Relaxed surfaces of Pd3Cd4Au2Hg2 (I4/mmm)

Miller indices refer to the conventional cell with roughly a = 3.1 Å, c = 42.0 Å. A slab's termination, or an adsorbate's site, needn't be the most stable one. Unless it was free, the lattice is the bulk crystal's, which may come from another functional.

A (001) slab (2 Au, 4 Cd, 2 Hg and 3 Pd atoms), relaxed in RPBE:
11
Lattice="3.1905 0 0 0 3.1905 0 0 0 33.1633" pbc="T T F"
Hg 0 0 7.195
Pd 1.595 1.595 9.073
Cd 0 0 10.876
Au 1.595 1.595 12.845
Cd 0 0 14.808
Pd 1.595 1.595 16.582
Cd 0 0 18.355
Au 1.595 1.595 20.318
Cd 0 0 22.287
Pd 1.595 1.595 24.09
Hg 0 0 25.968

A (001) slab with O added as an adsorbate (8 Au, 16 Cd, 8 Hg, 1 O and 12 Pd atoms), relaxed in RPBE with the first 36 atoms held:
45
Lattice="6.381 0 0 0 6.381 0 0 0 33.1633" pbc="T T F"
Hg 0 0 5.945
Hg 3.191 0 5.945
Hg 0 3.191 5.945
Hg 3.191 3.191 5.945
Pd 1.595 1.595 7.823
Pd 4.786 1.595 7.823
Pd 1.595 4.786 7.823
Pd 4.786 4.786 7.823
Cd 0 0 9.626
Cd 3.191 0 9.626
Cd 0 3.191 9.626
Cd 3.191 3.191 9.626
Au 1.595 1.595 11.595
Au 4.786 1.595 11.595
Au 1.595 4.786 11.595
Au 4.786 4.786 11.595
Cd 0 0 13.558
Cd 3.191 0 13.558
Cd 0 3.191 13.558
Cd 3.191 3.191 13.558
Pd 1.595 1.595 15.332
Pd 4.786 1.595 15.332
Pd 1.595 4.786 15.332
Pd 4.786 4.786 15.332
Cd 0 0 17.105
Cd 3.191 0 17.105
Cd 0 3.191 17.105
Cd 3.191 3.191 17.105
Au 1.595 1.595 19.068
Au 4.786 1.595 19.068
Au 1.595 4.786 19.068
Au 4.786 4.786 19.068
Cd 0 0 21.037
Cd 3.191 0 21.037
Cd 0 3.191 21.037
Cd 3.191 3.191 21.037
Pd 1.596 1.595 22.778
Pd 4.788 1.595 22.775
Pd 1.669 4.786 22.875
Pd 4.709 4.786 22.884
Hg 6.377 0.009 24.639
Hg 6.377 3.181 24.639
Hg 3.192 3.281 24.796
Hg 3.192 6.291 24.796
O 3.143 1.595 26.076

A (001) slab with O added as an adsorbate (8 Au, 16 Cd, 8 Hg, 1 O and 12 Pd atoms), relaxed in RPBE with the first 36 atoms held:
45
Lattice="6.381 0 0 0 6.381 0 0 0 33.1633" pbc="T T F"
Hg 0 0 5.945
Hg 3.191 0 5.945
Hg 0 3.191 5.945
Hg 3.191 3.191 5.945
Pd 1.595 1.595 7.823
Pd 4.786 1.595 7.823
Pd 1.595 4.786 7.823
Pd 4.786 4.786 7.823
Cd 0 0 9.626
Cd 3.191 0 9.626
Cd 0 3.191 9.626
Cd 3.191 3.191 9.626
Au 1.595 1.595 11.595
Au 4.786 1.595 11.595
Au 1.595 4.786 11.595
Au 4.786 4.786 11.595
Cd 0 0 13.558
Cd 3.191 0 13.558
Cd 0 3.191 13.558
Cd 3.191 3.191 13.558
Pd 1.595 1.595 15.332
Pd 4.786 1.595 15.332
Pd 1.595 4.786 15.332
Pd 4.786 4.786 15.332
Cd 0 0 17.105
Cd 3.191 0 17.105
Cd 0 3.191 17.105
Cd 3.191 3.191 17.105
Au 1.595 1.595 19.068
Au 4.786 1.595 19.068
Au 1.595 4.786 19.068
Au 4.786 4.786 19.068
Cd 0 0 21.037
Cd 3.191 0 21.037
Cd 0 3.191 21.037
Cd 3.191 3.191 21.037
Pd 1.6 4.79 22.714
Pd 1.597 1.604 22.825
Pd 4.794 4.787 22.825
Pd 4.793 1.602 22.914
Hg 3.251 0.06 24.697
Hg 3.164 3.262 24.707
Hg 0.071 6.354 24.707
Hg 6.23 3.04 24.755
O 1.286 4.476 25.571

A (001) slab with O added as an adsorbate (8 Au, 16 Cd, 8 Hg, 1 O and 12 Pd atoms), relaxed in RPBE with the first 36 atoms held:
45
Lattice="6.381 0 0 0 6.381 0 0 0 33.1633" pbc="T T F"
Hg 0 0 5.945
Hg 3.191 0 5.945
Hg 0 3.191 5.945
Hg 3.191 3.191 5.945
Pd 1.595 1.595 7.823
Pd 4.786 1.595 7.823
Pd 1.595 4.786 7.823
Pd 4.786 4.786 7.823
Cd 0 0 9.626
Cd 3.191 0 9.626
Cd 0 3.191 9.626
Cd 3.191 3.191 9.626
Au 1.595 1.595 11.595
Au 4.786 1.595 11.595
Au 1.595 4.786 11.595
Au 4.786 4.786 11.595
Cd 0 0 13.558
Cd 3.191 0 13.558
Cd 0 3.191 13.558
Cd 3.191 3.191 13.558
Pd 1.595 1.595 15.332
Pd 4.786 1.595 15.332
Pd 1.595 4.786 15.332
Pd 4.786 4.786 15.332
Cd 0 0 17.105
Cd 3.191 0 17.105
Cd 0 3.191 17.105
Cd 3.191 3.191 17.105
Au 1.595 1.595 19.068
Au 4.786 1.595 19.068
Au 1.595 4.786 19.068
Au 4.786 4.786 19.068
Cd 0 0 21.037
Cd 3.191 0 21.037
Cd 0 3.191 21.037
Cd 3.191 3.191 21.037
Pd 1.595 1.595 22.704
Pd 4.786 1.595 22.825
Pd 1.595 4.786 22.825
Pd 4.786 4.786 22.939
Hg 3.217 3.217 24.704
Hg 6.354 3.217 24.704
Hg 3.217 6.354 24.704
Hg 6.354 6.354 24.704
O 1.595 1.595 25.442

A (001) slab with O2H added as an adsorbate (8 Au, 16 Cd, 1 H, 8 Hg, 2 O and 12 Pd atoms), relaxed in RPBE with the first 36 atoms held:
47
Lattice="6.381 0 0 0 6.381 0 0 0 33.1633" pbc="T T F"
Hg 0 0 5.945
Hg 3.191 0 5.945
Hg 0 3.191 5.945
Hg 3.191 3.191 5.945
Pd 1.595 1.595 7.823
Pd 4.786 1.595 7.823
Pd 1.595 4.786 7.823
Pd 4.786 4.786 7.823
Cd 0 0 9.626
Cd 3.191 0 9.626
Cd 0 3.191 9.626
Cd 3.191 3.191 9.626
Au 1.595 1.595 11.595
Au 4.786 1.595 11.595
Au 1.595 4.786 11.595
Au 4.786 4.786 11.595
Cd 0 0 13.558
Cd 3.191 0 13.558
Cd 0 3.191 13.558
Cd 3.191 3.191 13.558
Pd 1.595 1.595 15.332
Pd 4.786 1.595 15.332
Pd 1.595 4.786 15.332
Pd 4.786 4.786 15.332
Cd 0 0 17.105
Cd 3.191 0 17.105
Cd 0 3.191 17.105
Cd 3.191 3.191 17.105
Au 1.595 1.595 19.068
Au 4.786 1.595 19.068
Au 1.595 4.786 19.068
Au 4.786 4.786 19.068
Cd 0 0 21.037
Cd 3.191 0 21.037
Cd 0 3.191 21.037
Cd 3.191 3.191 21.037
Pd 1.575 1.595 22.83
Pd 4.815 1.595 22.816
Pd 1.548 4.786 22.851
Pd 4.826 4.786 22.873
Hg 3.186 0.004 24.663
Hg 0 3.237 24.738
Hg 3.186 3.186 24.663
Hg 0 6.335 24.738
O 0.081 1.595 26.496
O 5.297 1.595 27.4
H 5.76 1.595 28.258
